Relaxed structures: Pnma Ni2Ge(100) on R-3m KLaO2(10-14)

2 cells of Ni2Ge(100) on 2 of KLaO2(10-14), with [001] along [1-210]; the film is strained by +3.4% and −0.9% in the plane and −1.3% along its normal. The learned potential PET-MAD placed the film on the substrate, for up to three pairs of terminations. DFT then relaxed up to 6 Å on each side of the interface, with the rest of the substrate held and the rest of the film rigid, and the same atoms of each slab alone.

The interface (20 Ge, 14 K, 14 La, 40 Ni and 28 O atoms), relaxed in r2SCAN+rVV10:
116
Lattice="7.4066 0 0 0 7.5034 0 0 0 43.2" pbc="T T F"
K 0.004 4.115 6.812
K 3.708 4.115 6.812
O 1.85 6.309 6.907
O 5.553 6.309 6.907
La -0.001 0.26 6.972
La 3.703 0.26 6.972
O 1.851 1.926 7.157
O 5.554 1.926 7.157
O 0.002 0.546 9.307
O 3.705 0.546 9.307
La 1.849 2.17 9.513
La 5.552 2.17 9.513
K 1.853 5.883 9.574
K 5.556 5.883 9.574
O 3.702 3.742 9.754
O 7.406 3.742 9.754
O 1.852 2.35 11.988
O 5.555 2.35 11.988
K 0 0.192 12.183
K 3.703 0.192 12.183
La 0 3.944 12.183
La 3.703 3.944 12.183
O 1.852 5.538 12.379
O 5.555 5.538 12.379
O 0 4.178 14.623
O 3.703 4.178 14.623
K 1.852 2.02 14.819
K 5.555 2.02 14.819
La 1.852 5.772 14.819
La 5.555 5.772 14.819
O 0 7.366 15.014
O 3.703 7.366 15.014
O 1.852 6.005 17.259
O 5.555 6.005 17.259
La 0 0.096 17.454
La 3.703 0.096 17.454
K 0 3.848 17.454
K 3.703 3.848 17.454
O 1.852 1.69 17.649
O 5.555 1.69 17.649
O 3.693 0.323 19.88
O 7.394 0.322 19.883
K 5.553 5.651 20.009
La 1.835 1.869 20.144
La 5.544 1.934 20.072
K 1.833 5.65 20.117
O 0.046 3.491 20.337
O 3.623 3.493 20.319
O 5.517 2.172 22.395
O 5.517 5.232 22.567
K 3.83 7.434 22.643
O 1.805 2.066 22.723
La 3.732 3.768 22.713
La 7.322 3.762 22.739
K 7.302 7.441 22.725
O 1.801 5.328 22.855
Ni 1.721 1.888 24.696
Ni 1.719 5.552 24.765
Ge 6.777 1.833 25.503
Ge 6.766 5.608 25.527
Ni 4.326 1.828 25.605
Ni 4.319 5.612 25.615
Ge 2.902 7.476 25.618
Ge 2.938 3.714 25.784
Ni 0.591 3.715 26.219
Ni 0.622 7.474 26.193
Ni 5.525 3.718 26.691
Ni 5.554 7.473 26.701
Ni 2.289 1.821 27.208
Ni 2.288 5.616 27.229
Ni 7.123 1.842 27.869
Ni 7.125 5.595 27.881
Ge 4.698 1.836 27.98
Ge 4.696 5.601 27.981
Ge 1.05 3.717 28.469
Ge 1.059 7.471 28.454
Ni 3.441 3.716 28.63
Ni 3.451 7.472 28.655
Ni 6.012 3.718 29.2
Ni 6.026 7.473 29.206
Ni 1.773 1.841 29.72
Ni 1.772 5.593 29.726
Ni 4.35 1.837 30.354
Ni 4.35 5.589 30.354
Ge 6.761 1.845 30.502
Ge 6.761 5.597 30.502
Ge 3.058 3.722 30.958
Ge 3.058 7.473 30.958
Ni 0.647 3.713 31.105
Ni 0.647 7.464 31.105
Ni 5.492 3.715 31.695
Ni 5.492 7.467 31.695
Ni 2.283 1.846 32.22
Ni 2.283 5.598 32.22
Ni 7.127 1.844 32.81
Ni 7.127 5.596 32.81
Ge 4.736 1.842 33.002
Ge 4.736 5.594 33.002
Ge 0.968 3.721 33.471
Ge 0.968 7.472 33.471
Ni 3.38 3.72 33.604
Ni 3.38 7.471 33.604
Ni 5.956 3.72 34.147
Ni 5.956 7.472 34.147
Ni 1.781 1.846 34.733
Ni 1.781 5.598 34.733
Ni 4.216 1.846 35.254
Ni 4.216 5.598 35.254
Ni 0.499 3.721 35.806
Ni 0.499 7.473 35.806
Ge 6.555 1.845 35.932
Ge 6.555 5.597 35.932
Ge 2.9 3.723 36.005
Ge 2.9 7.475 36.005
Ni 5.247 3.722 36.448
Ni 5.247 7.473 36.448

The strained slab of Pnma Ni2Ge(100) alone (20 Ge and 40 Ni atoms), relaxed in r2SCAN+rVV10:
60
Lattice="7.4066 0 0 0 7.5034 0 0 0 25.6" pbc="T T F"
Ni 1.481 1.832 7.037
Ni 1.481 5.583 7.037
Ge 6.575 1.832 7.509
Ge 2.802 3.707 7.518
Ge 6.575 5.583 7.509
Ge 2.802 7.459 7.518
Ni 4.163 1.831 7.701
Ni 4.163 5.583 7.701
Ni 0.462 3.708 8.256
Ni 0.462 7.459 8.256
Ni 5.405 3.707 8.763
Ni 5.405 7.459 8.763
Ni 2.24 1.831 9.354
Ni 2.24 5.582 9.354
Ni 7.027 1.832 9.892
Ni 7.027 5.583 9.892
Ge 4.604 1.831 10.052
Ge 4.604 5.583 10.052
Ge 0.994 3.707 10.489
Ge 0.994 7.459 10.489
Ni 3.378 3.706 10.742
Ni 3.378 7.458 10.742
Ni 5.959 3.709 11.267
Ni 5.959 7.461 11.267
Ni 1.668 1.83 11.817
Ni 1.668 5.581 11.817
Ni 4.272 1.826 12.427
Ni 4.272 5.578 12.427
Ge 6.684 1.834 12.575
Ge 6.684 5.586 12.575
Ge 2.98 3.711 13.031
Ge 2.98 7.462 13.031
Ni 0.569 3.702 13.178
Ni 0.569 7.453 13.178
Ni 5.414 3.704 13.768
Ni 5.414 7.456 13.768
Ni 2.205 1.835 14.293
Ni 2.205 5.587 14.293
Ni 7.049 1.833 14.883
Ni 7.049 5.585 14.883
Ge 4.658 1.831 15.074
Ge 4.658 5.583 15.074
Ge 0.89 3.71 15.544
Ge 0.89 7.461 15.544
Ni 3.302 3.709 15.677
Ni 3.302 7.46 15.677
Ni 5.879 3.709 16.22
Ni 5.879 7.461 16.22
Ni 1.703 1.835 16.806
Ni 1.703 5.586 16.806
Ni 4.138 1.835 17.327
Ni 4.138 5.587 17.327
Ni 0.421 3.71 17.878
Ni 0.421 7.462 17.878
Ge 6.478 1.835 18.005
Ge 6.478 5.586 18.005
Ge 2.822 3.712 18.078
Ge 2.822 7.464 18.078
Ni 5.169 3.711 18.521
Ni 5.169 7.462 18.521
